Relaxed structures: Fm-3m Ag(110) on P21/c Ba3As14(010)

6 cells of Ag(110) on 1 of Ba3As14(010), with [1-1-1] along [100]; the film is strained by +0.7% and −2.7% in the plane and +1.1% along its normal. The learned potential PET-MAD placed the film on the substrate, for up to three pairs of terminations. DFT then relaxed up to 6 Å on each side of the interface, with the rest of the substrate held and the rest of the film rigid, and the same atoms of each slab alone.

The interface (Ag48As56Ba12), relaxed in r2SCAN+rVV10:
116
Lattice="6.8782 0 0 -0.0321 10.0673 0 0 0 53.76" pbc="T T F"
As 1.077 8.619 7.372
As 2.746 7.128 8.32
As 1.454 5.113 8.752
As 6.264 8.39 8.995
Ba 1.793 0.874 9.529
As 6.52 6.113 9.917
As 2.905 8.13 10.566
As 0.6 8.009 11.219
As 6.079 1.896 11.268
Ba 3.466 5.042 11.394
As 3.862 1.777 12.109
As 0.4 3.762 12.393
As 0.667 1.395 13.246
Ba 4.742 8.783 13.428
As 5.676 4.774 13.845
As 4.279 2.815 14.282
As 2.549 6.353 14.327
As 6.004 1.319 15.097
As 0.823 7.849 15.142
As 2.221 9.808 15.579
Ba 1.319 3.749 15.996
As 4.092 6.428 16.178
As 3.797 8.79 17.054
As 0.427 6.801 17.315
Ba 0 0 18.132
As 4.18 3.163 18.083
As 2.666 6.904 18.182
As 6.419 3.266 18.949
As 3.049 1.278 19.211
As 2.754 3.639 20.086
Ba 5.527 6.318 20.268
As 4.625 0.26 20.686
As 6.023 2.218 21.123
As 0.842 8.748 21.168
As 4.297 3.714 21.938
As 2.567 7.252 21.982
As 1.17 5.293 22.419
Ba 2.104 1.285 22.837
As 6.177 8.673 23.019
As 6.472 6.311 23.895
As 2.964 8.3 24.156
As 6.121 1.871 24.924
Ba 3.423 5.034 24.973
As 0.725 8.197 25.022
As 3.882 1.768 25.79
As 0.374 3.756 26.051
As 0.669 1.394 26.927
Ba 4.742 8.783 27.109
As 5.676 4.774 27.527
As 4.279 2.815 27.964
As 2.549 6.353 28.008
As 6.004 1.319 28.778
As 0.823 7.849 28.823
As 2.221 9.808 29.26
Ba 1.351 3.715 29.643
As 4.09 6.433 29.861
As 3.789 8.784 30.743
As 0.424 6.8 30.983
As 4.315 2.873 31.48
As 2.648 6.909 31.862
Ba 6.826 10.03 31.856
As 6.544 3.154 32.41
As 3.023 1.278 32.8
As 2.476 3.659 32.98
Ba 5.403 5.915 33.626
As 4.556 0.49 34.607
As 6.481 2.051 34.664
As 2.956 4.505 35.237
Ag 0.852 0.151 36.16
Ag 3.017 7.053 36.211
Ag 5.386 8.553 36.172
Ag 3.064 1.919 36.313
Ag 5.337 3.677 36.337
Ag 0.737 5.316 36.348
Ag 0.776 2.746 37.75
Ag 5.327 6.172 37.688
Ag 0.74 7.826 37.672
Ag 3.063 9.453 37.685
Ag 5.4 1.044 37.758
Ag 3.066 4.412 37.938
Ag 0.817 0.233 39.171
Ag 3.1 1.88 39.218
Ag 5.392 3.609 39.225
Ag 0.742 5.326 39.227
Ag 3.036 6.985 39.18
Ag 5.343 8.635 39.211
Ag 5.398 1.079 40.666
Ag 0.803 2.768 40.668
Ag 3.069 4.462 40.708
Ag 5.34 6.145 40.663
Ag 0.764 7.821 40.653
Ag 3.061 9.467 40.665
Ag 0.796 0.258 42.127
Ag 3.083 1.936 42.127
Ag 5.371 3.614 42.127
Ag 0.78 5.292 42.127
Ag 3.067 6.97 42.127
Ag 5.355 8.647 42.127
Ag 5.382 1.102 43.569
Ag 0.791 2.78 43.569
Ag 3.079 4.458 43.569
Ag 5.366 6.136 43.569
Ag 0.775 7.814 43.569
Ag 3.063 9.492 43.569
Ag 0.795 0.261 45.071
Ag 3.083 1.938 45.071
Ag 5.37 3.616 45.071
Ag 0.779 5.294 45.071
Ag 3.067 6.972 45.071
Ag 5.354 8.65 45.071
Ag 5.377 1.1 46.419
Ag 0.786 2.778 46.419
Ag 3.074 4.456 46.419
Ag 5.361 6.134 46.419
Ag 0.77 7.811 46.419
Ag 3.058 9.489 46.419

The strained slab of Fm-3m Ag(110) alone (Ag48), relaxed in r2SCAN+rVV10:
48
Lattice="6.8782 0 0 -0.0321 10.0673 0 0 0 24" pbc="T T F"
Ag 0.821 0.255 6.973
Ag 3.11 1.932 6.975
Ag 5.397 3.61 6.974
Ag 0.808 5.29 6.976
Ag 3.094 6.969 6.974
Ag 5.379 8.651 6.977
Ag 5.407 1.093 8.326
Ag 0.816 2.771 8.322
Ag 3.103 4.449 8.326
Ag 5.389 6.127 8.323
Ag 0.797 7.806 8.326
Ag 3.083 9.484 8.327
Ag 0.822 0.254 9.833
Ag 3.111 1.93 9.835
Ag 5.398 3.607 9.832
Ag 0.806 5.286 9.833
Ag 3.094 6.964 9.832
Ag 5.38 8.642 9.835
Ag 5.403 1.088 11.273
Ag 0.812 2.766 11.271
Ag 3.099 4.445 11.273
Ag 5.387 6.121 11.27
Ag 0.796 7.799 11.271
Ag 3.083 9.478 11.273
Ag 0.819 0.248 12.735
Ag 3.106 1.926 12.735
Ag 5.394 3.604 12.735
Ag 0.803 5.282 12.735
Ag 3.09 6.96 12.735
Ag 5.378 8.637 12.735
Ag 5.405 1.092 14.178
Ag 0.814 2.77 14.178
Ag 3.102 4.448 14.178
Ag 5.389 6.126 14.178
Ag 0.798 7.804 14.178
Ag 3.086 9.482 14.178
Ag 0.818 0.251 15.679
Ag 3.106 1.929 15.679
Ag 5.393 3.607 15.679
Ag 0.802 5.284 15.679
Ag 3.09 6.962 15.679
Ag 5.377 8.64 15.679
Ag 5.4 1.09 17.027
Ag 0.809 2.768 17.027
Ag 3.097 4.446 17.027
Ag 5.384 6.124 17.027
Ag 0.793 7.802 17.027
Ag 3.081 9.479 17.027
